Relaxed surfaces of Co3In2 (R-3m)

Miller indices refer to the conventional cell with roughly a = 5.2 Å, c = 19.5 Å. A slab's termination, or an adsorbate's site, needn't be the most stable one. Unless it was free, the lattice is the bulk crystal's, which may come from another functional.

A (0001) slab (12 Co and 8 In atoms, net moment 19.8 μB), relaxed in r2SCAN with the first 6 atoms held:
20
Lattice="5.2302 0 0 -2.6151 4.5295 0 0 0 25.4794" pbc="T T F"
Co -1.301 2.269 11.431
Co 1.301 2.269 11.431
Co 0 4.521 11.431
In 0 0 11.796
In 2.615 1.51 13.718
In 0 3.02 13.684
In 0 0 7.129
In 0 3.02 7.121
In 2.615 1.51 8.986
Co 0 1.533 9.461
Co -1.287 3.763 9.461
Co 1.287 3.763 9.461
In 0 0 15.531
Co -1.304 2.267 15.972
Co 1.304 2.267 15.972
Co 0 4.526 15.972
Co 1.338 0.772 17.89
Co 3.892 0.772 17.89
Co 2.615 2.985 17.89
In 0 3.02 18.488

A (0001) slab (12 Co and 8 In atoms, net moment 20.1 μB), relaxed in r2SCAN:
20
Lattice="5.2302 0 0 -2.6151 4.5295 0 0 0 27.3341" pbc="T T F"
In 0 0 7.258
In 0 3.02 8.855
Co 1.376 0.794 9.512
Co 3.854 0.794 9.512
Co 2.615 2.941 9.512
Co 0 1.513 11.362
Co -1.305 3.773 11.362
Co 1.305 3.773 11.362
In 2.615 1.51 11.953
In 0 0 13.66
In 0 3.02 13.674
In 2.615 1.51 15.381
Co 0 1.507 15.972
Co -1.31 3.776 15.972
Co 1.31 3.776 15.972
Co 2.615 0.079 17.822
Co 1.376 2.225 17.822
Co 3.854 2.225 17.822
In 0 0 18.479
In 0 3.02 20.076

A (10-11) slab (18 Co and 12 In atoms, net moment 28.7 μB), relaxed in r2SCAN:
30
Lattice="5.2302 0 0 -2.6151 6.6866 0 0 0 26.7171" pbc="T T F"
In 0 3.47 6.976
Co 2.615 3.382 7.615
In 2.615 6.001 7.966
Co 1.333 1.644 8.512
Co 3.897 1.644 8.512
Co -1.246 3.904 9.496
Co 1.246 3.904 9.496
In 0 6.268 9.535
Co 2.615 2.19 10.624
In 0 1.736 10.798
In 2.615 4.845 11.567
Co 0 4.458 11.653
In 2.615 0.308 12.591
Co 1.305 2.721 12.861
Co 3.925 2.721 12.861
Co -1.305 4.988 13.856
Co 1.305 4.988 13.856
In 0 0.714 14.126
In 2.615 2.864 15.15
Co 0 3.252 15.064
In 0 5.973 15.919
Co 2.615 5.519 16.093
In 0 1.441 17.182
Co -1.246 3.805 17.221
Co 1.246 3.805 17.221
Co -1.333 6.065 18.205
Co 1.333 6.065 18.205
In 2.615 1.709 18.751
Co 2.615 4.328 19.103
In 0 4.239 19.741

A (01-12) slab (18 Co and 12 In atoms, net moment 29.8 μB), relaxed in r2SCAN:
30
Lattice="5.2302 0 0 0 7.1798 0 0 0 25.0657" pbc="T T F"
In 0 1.821 7.04
In 2.615 6.589 7.492
Co 1.376 4.128 7.589
Co 3.854 4.128 7.589
Co 2.615 2.038 7.671
In 0 5.974 8.982
Co 1.272 1.121 9.403
Co 3.958 1.121 9.403
Co 0 3.228 9.53
In 2.615 3.626 9.891
In 2.615 6.948 11.2
Co 0 0.151 11.405
Co 1.274 2.223 11.633
Co 3.956 2.223 11.633
In 0 4.642 11.803
In 2.615 4.002 13.262
Co 1.341 6.421 13.433
Co 3.889 6.421 13.433
Co 2.615 1.314 13.661
In 0 1.697 13.866
In 0 5.019 15.175
Co 2.615 5.416 15.536
Co 1.343 0.344 15.663
Co 3.887 0.344 15.663
In 2.615 2.67 16.083
Co 0 6.606 17.395
Co 1.239 4.517 17.476
Co 3.991 4.517 17.476
In 0 2.055 17.574
In 2.615 6.823 18.026
